Relaxed point defects in Mg3MoO6 (R-3)

Each is one defect in a periodic cell, named by the atoms that it adds and removes. Nearby atoms may have rearranged, and its site needn't be the most stable one. Unless it was free, the lattice is the bulk crystal's, which may come from another functional.

One Mg vacancy (Mg23Mo8O48, charge -2), loosely relaxed in r2SCAN:
79
Lattice="0 0 -10.115 -8.6071 4.9693 -3.3717 8.6071 4.9693 -3.3717" pbc="T T T"
O 0.602 8.556 -15.661
Mg -1.343 8.211 -14.779
O -3.658 5.968 -14.123
O 4.931 5.97 -14.132
O 2.713 7.625 -14.115
Mo 0.008 4.97 -13.478
O -0.967 8.619 -12.853
O 7.017 5.008 -12.406
O -1.521 5.124 -12.353
O 0.645 3.576 -12.349
O 0.876 6.209 -12.333
Mg -3.516 5.429 -12.199
Mg 5.085 5.45 -12.194
Mg 2.151 7.789 -12.155
Mg -1.366 3.27 -11.433
Mg -6.464 4.64 -11.422
Mg 2.143 4.646 -11.383
O 3.385 6.208 -11.282
Mg -0.77 7.01 -11.326
O -2.786 7.284 -11.274
O -5.182 6.204 -11.243
O 2.717 2.662 -10.753
O -3.351 3.769 -10.767
O 5.256 3.762 -10.755
O 0.649 8.491 -10.776
Mo -4.287 7.443 -10.097
Mo -0.045 0.097 -10.005
O -0.926 3.894 -9.612
O -7.012 4.784 -9.502
O 1.631 4.778 -9.471
O -0.633 6.515 -9.418
O 0.996 1.208 -9.021
O -3.641 6.071 -8.958
O 4.917 6.058 -8.961
O 2.785 7.624 -9.01
Mg 2.148 2.827 -8.809
Mg -2.91 4.171 -8.836
Mg 5.642 4.176 -8.82
Mg 0.766 7.979 -8.81
Mo -0.002 4.91 -8.409
Mg 2.914 5.776 -8.071
O -2.878 2.318 -7.956
Mg -5.684 5.749 -8.009
Mg -2.071 7.151 -8.027
O -4.924 3.905 -7.904
O 3.696 3.867 -7.891
O -0.9 8.769 -7.91
O -1.597 5.114 -7.375
O 6.982 5.12 -7.396
O 0.963 6.331 -7.425
O 0.767 3.62 -7.342
Mo -4.257 2.483 -6.775
O -5.254 6.143 -6.088
O 3.345 6.156 -6.113
O -2.712 7.238 -6.102
O -0.651 1.49 -6.01
O 2.796 2.635 -5.577
O -3.41 3.703 -5.564
O 5.184 3.727 -5.588
Mg 0.775 2.931 -5.475
Mg 6.528 5.246 -5.453
Mg -2.146 5.262 -5.458
Mg 1.312 6.669 -5.511
Mo -0.024 0.029 -5.134
Mo -4.309 7.433 -5.052
Mo 4.287 7.43 -5.053
Mg -5.158 4.454 -4.669
Mg 3.503 4.489 -4.657
Mg -2.166 2.144 -4.647
O -0.892 3.728 -4.508
O -7.126 4.792 -4.542
O 1.517 4.828 -4.531
O -0.627 6.334 -4.55
O 0.98 1.293 -4.023
O -2.709 2.294 -2.721
O -4.954 3.949 -2.724
O 3.662 3.941 -2.732
Mg 1.314 1.635 -2.083
O -0.627 1.429 -1.143
